Relaxed surfaces of LaEuRu6B4 (Pmmm)

Miller indices refer to the conventional cell with roughly a = 3.0 Å, b = 5.6 Å, c = 9.7 Å. A slab's termination, or an adsorbate's site, needn't be the most stable one. Unless it was free, the lattice is the bulk crystal's, which may come from another functional.

A (001) slab (4 B, 1 Eu, 1 La and 6 Ru atoms, net moment 6.2 μB), relaxed in RPBE with the first 6 atoms held:
12
Lattice="3.0304 0 0 0 5.619 0 0 0 23.7463" pbc="T T F"
Ru 1.515 0 6.63
Eu 0 2.81 6.719
B 0 0 8.142
Ru 1.515 1.428 8.968
Ru 1.515 4.191 8.968
B 0 2.81 9.819
La 0 0 11.37
Ru 1.515 2.81 11.445
B 0 2.81 13.054
Ru 1.515 1.435 13.919
Ru 1.515 4.184 13.919
B 0 0 14.173

A (001) slab (4 B, 1 Eu, 1 La and 6 Ru atoms, net moment 6.1 μB), relaxed in RPBE with the first 6 atoms held:
12
Lattice="3.0304 0 0 0 5.619 0 0 0 23.7463" pbc="T T F"
B 0 0 7.03
Ru 1.515 1.434 7.317
Ru 1.515 4.185 7.317
B 0 2.81 8.19
La 0 0 9.81
Ru 1.515 2.81 9.81
B 0 2.81 11.418
Ru 1.515 1.423 12.27
Ru 1.515 4.196 12.27
B 0 0 13.103
Eu 0 2.81 14.515
Ru 1.515 0 14.615

A (001) slab with N added as an adsorbate (8 B, 2 Eu, 2 La, 1 N and 12 Ru atoms, net moment 12.8 μB), relaxed in RPBE with the first 12 atoms held:
25
Lattice="-6.0608 0 0 -3.0304 -5.619 0 0 0 23.7463" pbc="T T F"
B -3.03 0 7.03
B 0 0 7.03
Ru -7.576 -4.185 7.317
Ru -4.546 -4.185 7.317
Ru -4.546 -1.434 7.317
Ru -1.515 -1.434 7.317
B -6.061 -2.81 8.19
B -3.03 -2.81 8.19
Ru -4.546 -2.81 9.81
Ru -1.515 -2.81 9.81
La -3.03 0 9.81
La 0 0 9.81
B -6.061 -2.83 11.408
B -3.03 -2.807 11.413
Ru -7.574 -4.202 12.29
Ru -4.548 -4.202 12.29
Ru -4.544 -1.439 12.279
Ru -1.517 -1.439 12.279
B -3.03 -5.61 12.96
B -3.03 -0.019 13.033
Eu -3.03 -2.634 14.526
Eu -6.061 -3.031 14.632
Ru -4.677 -0.053 14.651
Ru -1.383 -0.053 14.651
N -6.061 -0.574 15.781

A (001) slab with O added as an adsorbate (8 B, 2 Eu, 2 La, 1 O and 12 Ru atoms, net moment 12.7 μB), relaxed in RPBE with the first 12 atoms held:
25
Lattice="-6.0608 0 0 -3.0304 -5.619 0 0 0 23.7463" pbc="T T F"
B -3.03 0 7.03
B 0 0 7.03
Ru -7.576 -4.185 7.317
Ru -4.546 -4.185 7.317
Ru -4.546 -1.434 7.317
Ru -1.515 -1.434 7.317
B -6.061 -2.81 8.19
B -3.03 -2.81 8.19
Ru -4.546 -2.81 9.81
Ru -1.515 -2.81 9.81
La -3.03 0 9.81
La 0 0 9.81
B -6.061 -2.795 11.393
B -3.03 -2.789 11.406
Ru -7.538 -4.185 12.291
Ru -4.583 -4.185 12.291
Ru -4.548 -1.459 12.309
Ru -1.513 -1.459 12.309
B -3.03 -5.562 12.94
B -6.061 -5.609 13.137
Eu -3.03 -2.712 14.479
Ru -4.761 -0.175 14.604
Ru -1.3 -0.175 14.604
Eu -6.061 -3.197 14.786
O -6.061 -0.764 15.978

A (001) slab (8 B, 2 Eu, 2 La and 12 Ru atoms, net moment 12.2 μB), relaxed in RPBE with the first 12 atoms held:
24
Lattice="-6.0608 0 0 -3.0304 -5.619 0 0 0 23.7463" pbc="T T F"
B -3.03 0 7.03
B 0 0 7.03
Ru -7.576 -4.185 7.317
Ru -4.546 -4.185 7.317
Ru -4.546 -1.434 7.317
Ru -1.515 -1.434 7.317
B -6.061 -2.81 8.19
B -3.03 -2.81 8.19
Ru -4.546 -2.81 9.81
Ru -1.515 -2.81 9.81
La -3.03 0 9.81
La 0 0 9.81
B -6.061 -2.805 11.414
B -3.03 -2.815 11.414
Ru -7.572 -4.191 12.276
Ru -4.55 -4.191 12.276
Ru -4.541 -1.43 12.276
Ru -1.52 -1.43 12.276
B 0 -0.001 12.977
B -3.03 -0.001 13.166
Eu -6.061 -3 14.556
Eu -3.03 -2.62 14.557
Ru -4.69 -0.001 14.597
Ru -1.371 -0.001 14.597
